Relaxed structures: Pm-3m BaMoO3(111) on P63/mmc Cd(0001)

1 cell of BaMoO3(111) on 4 of Cd(0001), with [1-10] along [11-20]; the film is strained by +4.6% and +4.6% in the plane and −3.1% along its normal. The learned potential PET-MAD placed the film on the substrate, for up to three pairs of terminations. DFT then relaxed up to 6 Å on each side of the interface, with the rest of the substrate held and the rest of the film rigid, and the same atoms of each slab alone.

The interface (5 Ba, 20 Cd, 5 Mo and 15 O atoms), relaxed in r2SCAN+rVV10:
45
Lattice="5.9618 0 0 -2.9809 5.1631 0 0 0 38.4" pbc="T T F"
Cd 1.486 0.86 7.648
Cd 4.467 0.86 7.648
Cd -0.005 3.441 7.648
Cd 2.976 3.441 7.648
Cd -0.003 1.722 10.461
Cd 2.978 1.722 10.461
Cd -1.493 4.304 10.461
Cd 1.487 4.304 10.461
Cd 1.49 0.861 13.183
Cd 4.471 0.861 13.183
Cd 0 3.442 13.183
Cd 2.981 3.442 13.183
Cd 0.006 1.715 15.867
Cd 2.971 1.717 15.871
Cd -1.493 4.31 15.871
Cd 1.49 4.302 15.908
Cd 4.462 0.867 18.524
Cd 0.009 3.448 18.516
Cd 2.945 3.455 18.508
Cd 1.477 0.853 18.759
Mo -1.522 2.662 20.93
O 2.939 1.782 21.737
O -1.513 4.399 21.735
O -0.015 1.791 21.758
Ba 1.472 4.376 21.819
Mo 1.474 0.932 22.823
O -0.021 0.058 23.995
O 2.99 0.055 23.991
O 1.484 2.662 23.995
Ba -1.495 2.644 24.106
Mo 1.49 4.363 25.163
Ba 1.493 0.919 26.266
O 4.473 0.917 26.265
O 0.006 3.499 26.265
O 2.981 3.504 26.267
Mo -1.489 2.642 27.351
O -0.04 1.803 28.493
O 3.029 1.813 28.489
O -1.487 4.31 28.49
Ba 1.489 4.361 28.614
Mo 1.486 0.922 29.818
O 2.868 0.134 30.646
O 0.117 0.12 30.655
O 1.485 2.509 30.654
Ba -1.495 2.642 30.714

The strained slab of Pm-3m BaMoO3(111) alone (5 Ba, 5 Mo and 15 O atoms), relaxed in r2SCAN+rVV10:
25
Lattice="5.9618 0 0 -2.9809 5.1631 0 0 0 23.04" pbc="T T F"
Mo -1.522 2.649 6.699
O 0.01 1.766 7.218
O 2.899 1.77 7.229
O -1.531 4.423 7.23
Ba 1.459 4.369 7.457
Mo 1.462 0.927 8.422
O 2.979 0.051 9.551
O 5.91 0.057 9.555
O 1.461 2.673 9.554
Ba -1.52 2.652 9.76
Mo 1.464 4.37 10.756
Ba 1.469 0.925 11.867
O 4.449 0.923 11.866
O -0.019 3.505 11.866
O 2.957 3.51 11.868
Mo -1.513 2.648 12.952
O -0.064 1.809 14.094
O 3.004 1.819 14.09
O -1.512 4.316 14.091
Ba 1.465 4.367 14.215
Mo 1.461 0.928 15.419
O 2.844 0.14 16.247
O 0.093 0.126 16.256
O 1.46 2.515 16.256
Ba -1.52 2.648 16.315

The interface (5 Ba, 20 Cd, 5 Mo and 15 O atoms), relaxed in r2SCAN+rVV10:
45
Lattice="5.9618 0 0 -2.9809 5.1631 0 0 0 38.4" pbc="T T F"
Cd 1.486 0.86 7.391
Cd 4.467 0.86 7.391
Cd -0.005 3.441 7.391
Cd 2.976 3.441 7.391
Cd -0.003 1.722 10.204
Cd 2.978 1.722 10.204
Cd -1.493 4.304 10.204
Cd 1.487 4.304 10.204
Cd 1.49 0.861 12.926
Cd 4.471 0.861 12.926
Cd 0 3.442 12.926
Cd 2.981 3.442 12.926
Cd 3.006 1.738 15.617
Cd -1.492 4.271 15.62
Cd -0.025 1.735 15.664
Cd 1.489 4.303 15.824
Cd 1.538 0.837 18.029
Cd 4.514 0.842 18.812
Cd 0.04 3.421 18.818
Cd 3.02 3.423 18.822
Ba 1.532 0.842 21.375
O 4.513 0.991 21.353
O 3.15 3.349 21.36
O -0.088 3.351 21.351
Mo -1.447 2.562 22.305
Ba 1.533 4.283 23.387
O 0.061 1.694 23.568
O 3.01 1.693 23.571
O -1.446 4.301 23.571
Mo 1.538 0.84 24.695
Ba -1.442 2.561 25.775
O 1.539 2.579 25.796
O -2.948 5.134 25.797
O 0.061 5.135 25.795
Mo 1.544 4.279 26.905
Ba 1.542 0.84 27.887
O 4.527 0.827 28.087
O 0.063 3.424 28.086
O 3.025 3.425 28.085
Mo -1.439 2.561 29.235
Ba 1.543 4.28 30.172
O -0.011 1.736 30.461
O 3.101 1.74 30.457
O -1.436 4.21 30.455
Mo 1.547 0.842 30.913

The strained slab of Pm-3m BaMoO3(111) alone (5 Ba, 5 Mo and 15 O atoms), relaxed in r2SCAN+rVV10:
25
Lattice="5.9618 0 0 -2.9809 5.1631 0 0 0 23.04" pbc="T T F"
Ba 1.53 0.849 6.745
O 4.513 0.986 6.801
O -0.077 3.358 6.801
O 3.143 3.36 6.8
Mo -1.449 2.568 7.654
Ba 1.533 4.289 8.821
O 0.071 1.69 8.963
O 2.992 1.691 8.962
O -1.449 4.324 8.962
Mo 1.535 0.846 10.107
Ba -1.447 2.567 11.168
O 1.534 2.578 11.202
O -2.946 5.143 11.202
O 0.053 5.144 11.2
Mo 1.539 4.285 12.312
Ba 1.537 0.846 13.294
O 4.522 0.833 13.495
O 0.058 3.43 13.493
O 3.02 3.431 13.492
Mo -1.444 2.567 14.643
Ba 1.538 4.286 15.579
O -0.016 1.742 15.868
O 3.096 1.747 15.864
O -1.441 4.216 15.862
Mo 1.542 0.848 16.32
